Relaxed structures from a DFT study of the ligand transfer F* + SiCl2(CH3)2 → Cl* + SiFCl(CH3)2, which hands Cl to a top In atom (originally bonded to 6 F) on InF3(01-12)

They can include metastable forms and reference structures, such as a clean host or a free molecule. Learned potentials proposed many of the starting structures, and made any amorphous part.

A slab (C2Cl2F72H6In24Si), relaxed in r2SCAN+rVV10 with the first 24 atoms held:
107
Lattice="11.4597 0 0 5.7299 10.2496 0 0 0 27.5" pbc="T T F"
F 4.925 1.24 6.003
F 10.655 1.24 6.003
F 7.801 6.435 6
F 13.531 6.436 6
F 10.554 8.828 6.565
F 16.284 8.828 6.565
F 7.689 9.105 6.56
F 13.419 9.105 6.56
F 5.389 3.709 6.727
F 11.118 3.709 6.727
F 2.524 3.971 6.723
F 8.254 3.971 6.723
In 0.406 0.037 7.272
In 6.136 0.037 7.272
F 1.966 1.437 7.312
F 7.696 1.437 7.312
In 3.796 2.465 7.317
In 9.526 2.465 7.317
In 6.662 5.218 7.319
In 12.392 5.218 7.319
F 4.825 6.239 7.313
F 10.555 6.239 7.314
In 9 7.645 7.278
In 14.73 7.645 7.277
F 4.731 0.994 8.482
F 10.459 0.999 8.484
F 7.557 6.721 8.463
F 13.289 6.718 8.462
F 9.634 8.369 9.123
F 15.359 8.359 9.132
F 6.768 9.594 9.128
F 12.498 9.573 9.119
F 3.716 3.333 9.203
F 9.442 3.342 9.196
F 6.616 4.306 9.189
F 12.351 4.305 9.189
F 5.837 6.756 10.536
F 11.569 6.759 10.516
F 3.013 0.863 10.614
F 8.734 0.866 10.609
F 8.787 5.901 10.618
F 14.518 5.909 10.624
F 5.952 1.755 10.711
F 11.688 1.756 10.721
In 4.088 2.559 11.109
In 9.821 2.559 11.094
In 6.94 5.098 11.102
In 12.671 5.106 11.101
In 9.789 7.642 11.086
In 15.522 7.648 11.106
In 6.945 10.23 11.117
In 12.666 10.227 11.093
F 7.924 8.444 11.47
F 13.657 8.458 11.493
F 5.096 4.293 11.592
F 10.823 4.298 11.574
F 10.87 9.337 11.582
F 16.596 9.353 11.577
F 8.045 3.443 11.679
F 2.316 3.453 11.687
F 7.26 5.884 13.019
F 12.989 5.903 13.015
F 10.178 6.844 12.983
F 4.398 6.869 13.019
F 7.1 0.635 13.071
F 1.438 0.662 13.079
F 4.26 1.831 13.071
F 9.976 1.833 13.058
F 12.047 3.505 13.731
F 9.141 9.172 13.701
F 14.89 9.226 13.726
F 6.327 3.469 13.755
F 6.215 8.715 14.566
In 4.869 2.541 14.924
In 10.607 2.563 14.893
F 3.332 3.965 14.915
F 9.063 3.981 14.907
In 7.209 4.985 14.891
In 12.964 4.99 14.882
In 10.099 7.715 14.862
In 4.374 7.762 14.903
F 11.934 8.733 14.857
In 7.728 10.109 14.929
In 13.461 10.165 14.91
F 5.637 6.246 15.501
F 11.352 6.198 15.488
F 8.478 6.511 15.47
F 14.23 6.508 15.48
F 11.853 1.032 15.596
F 6.163 1.07 15.647
F 3.279 1.371 15.613
F 9.031 1.398 15.615
F 11.845 3.718 16.199
F 6.066 3.757 16.206
F 9.043 8.978 16.182
F 14.67 8.988 16.202
Cl 6.248 8.665 17.589
H 1.432 1.765 17.705
H 9.804 0.955 17.788
H 2.583 0.741 18.59
C 1.606 1.226 18.638
C 10.005 0.609 18.803
Si 6.003 10.238 18.944
H 15.024 10.064 19.034
H 9.843 1.434 19.5
H 1.624 1.951 19.455
Cl 6.275 9.407 20.805

A slab (C2Cl2F72H6In24Si), relaxed in r2SCAN+rVV10 with the first 24 atoms held:
107
Lattice="11.4597 0 0 5.7299 10.2496 0 0 0 27.5" pbc="T T F"
F 4.925 1.24 6.003
F 10.655 1.24 6.003
F 7.801 6.435 6
F 13.531 6.436 6
F 10.554 8.828 6.565
F 16.284 8.828 6.565
F 7.689 9.105 6.56
F 13.419 9.105 6.56
F 5.389 3.709 6.727
F 11.118 3.709 6.727
F 2.524 3.971 6.723
F 8.254 3.971 6.723
In 0.406 0.037 7.272
In 6.136 0.037 7.272
F 1.966 1.437 7.312
F 7.696 1.437 7.312
In 3.796 2.465 7.317
In 9.526 2.465 7.317
In 6.662 5.218 7.319
In 12.392 5.218 7.319
F 4.825 6.239 7.313
F 10.555 6.239 7.314
In 9 7.645 7.278
In 14.73 7.645 7.277
F 4.732 0.995 8.483
F 10.458 0.997 8.484
F 7.556 6.721 8.463
F 13.288 6.718 8.462
F 9.631 8.369 9.125
F 15.357 8.356 9.135
F 6.77 9.588 9.125
F 12.499 9.573 9.119
F 3.717 3.334 9.202
F 9.444 3.342 9.196
F 6.615 4.306 9.189
F 12.35 4.307 9.189
F 5.839 6.759 10.541
F 11.569 6.762 10.519
F 3.012 0.866 10.609
F 8.733 0.869 10.608
F 8.787 5.903 10.616
F 14.517 5.912 10.628
F 5.952 1.756 10.713
F 11.689 1.76 10.713
In 4.088 2.56 11.11
In 9.822 2.56 11.095
In 6.941 5.098 11.1
In 12.67 5.107 11.101
In 9.788 7.644 11.087
In 15.522 7.65 11.111
In 6.944 10.232 11.108
In 12.666 10.228 11.092
F 7.925 8.451 11.478
F 13.659 8.463 11.503
F 5.096 4.295 11.593
F 10.823 4.299 11.577
F 10.869 9.34 11.577
F 16.595 9.36 11.573
F 8.046 3.443 11.679
F 2.316 3.455 11.686
F 7.266 5.88 13.016
F 12.982 5.902 13.017
F 10.171 6.846 12.987
F 4.395 6.881 13.025
F 7.099 0.63 13.073
F 1.437 0.671 13.069
F 4.254 1.828 13.07
F 9.98 1.829 13.057
F 6.328 3.459 13.75
F 12.051 3.497 13.733
F 9.161 9.183 13.702
F 14.904 9.235 13.74
F 6.224 8.713 14.562
In 4.868 2.539 14.923
In 10.611 2.554 14.894
F 3.331 3.961 14.908
F 9.067 3.971 14.9
In 7.214 4.973 14.884
In 12.964 4.987 14.882
In 10.092 7.711 14.868
In 4.379 7.765 14.918
F 11.922 8.734 14.868
In 7.732 10.116 14.909
In 13.457 10.161 14.913
F 5.634 6.227 15.478
F 11.351 6.196 15.49
F 8.482 6.496 15.474
F 14.233 6.502 15.48
F 11.854 1.017 15.602
F 6.163 1.07 15.649
F 3.281 1.369 15.616
F 9.037 1.39 15.62
F 6.072 3.749 16.203
F 11.846 3.712 16.198
F 9.004 8.967 16.181
F 14.646 8.978 16.209
Cl 6.135 8.507 17.58
H 9.74 0.86 17.814
H 1.36 1.602 17.77
H 2.495 0.523 18.607
C 1.531 1.028 18.683
C 9.917 0.469 18.818
H 14.918 9.931 19.006
Si 5.901 10.061 18.959
H 9.764 1.269 19.545
H 1.574 1.724 19.523
Cl 6.147 9.193 20.806

A slab (C2Cl2F72H6In24Si), relaxed in r2SCAN+rVV10 with the first 24 atoms held:
107
Lattice="11.4597 0 0 5.7299 10.2496 0 0 0 27.5" pbc="T T F"
F 4.925 1.24 6.003
F 10.655 1.24 6.003
F 7.801 6.435 6
F 13.531 6.436 6
F 10.554 8.828 6.565
F 16.284 8.828 6.565
F 7.689 9.105 6.56
F 13.419 9.105 6.56
F 5.389 3.709 6.727
F 11.118 3.709 6.727
F 2.524 3.971 6.723
F 8.254 3.971 6.723
In 0.406 0.037 7.272
In 6.136 0.037 7.272
F 1.966 1.437 7.312
F 7.696 1.437 7.312
In 3.796 2.465 7.317
In 9.526 2.465 7.317
In 6.662 5.218 7.319
In 12.392 5.218 7.319
F 4.825 6.239 7.313
F 10.555 6.239 7.314
In 9 7.645 7.278
In 14.73 7.645 7.277
F 4.729 0.994 8.483
F 10.458 0.994 8.483
F 7.559 6.72 8.464
F 13.29 6.717 8.464
F 9.634 8.372 9.122
F 15.36 8.365 9.128
F 6.766 9.59 9.129
F 12.497 9.574 9.118
F 3.712 3.332 9.203
F 9.438 3.322 9.207
F 6.612 4.307 9.19
F 12.357 4.297 9.183
F 5.833 6.753 10.527
F 11.569 6.757 10.507
F 3.008 0.862 10.619
F 8.739 0.857 10.635
F 8.781 5.897 10.619
F 14.522 5.899 10.616
F 11.681 1.748 10.736
F 5.948 1.753 10.712
In 4.083 2.558 11.109
In 9.818 2.558 11.12
In 6.935 5.098 11.105
In 12.671 5.103 11.091
In 9.788 7.637 11.079
In 15.516 7.644 11.093
In 6.942 10.222 11.118
In 12.662 10.225 11.094
F 7.923 8.436 11.466
F 13.649 8.446 11.474
F 5.092 4.29 11.596
F 10.82 4.307 11.556
F 10.867 9.332 11.586
F 16.6 9.336 11.593
F 8.038 3.445 11.688
F 2.312 3.452 11.699
F 7.25 5.891 13.022
F 13.002 5.913 13
F 10.175 6.843 12.979
F 4.42 6.856 13.002
F 1.421 0.616 13.09
F 7.085 0.629 13.07
F 4.256 1.827 13.068
F 9.971 1.869 13.093
F 11.992 3.528 13.737
F 9.119 9.167 13.71
F 14.86 9.195 13.702
F 6.332 3.478 13.755
F 6.183 8.74 14.767
In 4.877 2.544 14.915
F 3.325 3.957 14.898
In 7.197 4.997 14.898
In 12.956 4.992 14.86
In 4.346 7.743 14.878
In 10.092 7.714 14.857
F 11.93 8.729 14.857
In 13.455 10.156 14.907
In 10.586 2.585 14.958
F 9.048 4.003 14.973
In 7.737 10.122 14.958
F 5.614 6.245 15.518
F 11.344 6.204 15.479
F 8.456 6.53 15.47
F 14.217 6.499 15.483
F 6.159 1.067 15.646
F 11.919 1.119 15.586
F 3.311 1.365 15.627
F 8.999 1.394 15.58
F 6.056 3.763 16.21
F 11.871 3.764 16.211
F 9.057 8.973 16.193
F 14.685 8.979 16.189
H 1.919 2.319 17.479
Cl 6.461 9.349 17.879
Cl 10.268 1.812 18.365
C 1.997 1.965 18.507
H 2.934 1.415 18.621
Si 0.564 0.887 18.926
H 2.012 2.833 19.169
C 0.429 0.448 20.714
H 16.753 10.062 20.901
H 7.056 10.166 21.037
H 11.788 1.355 21.313
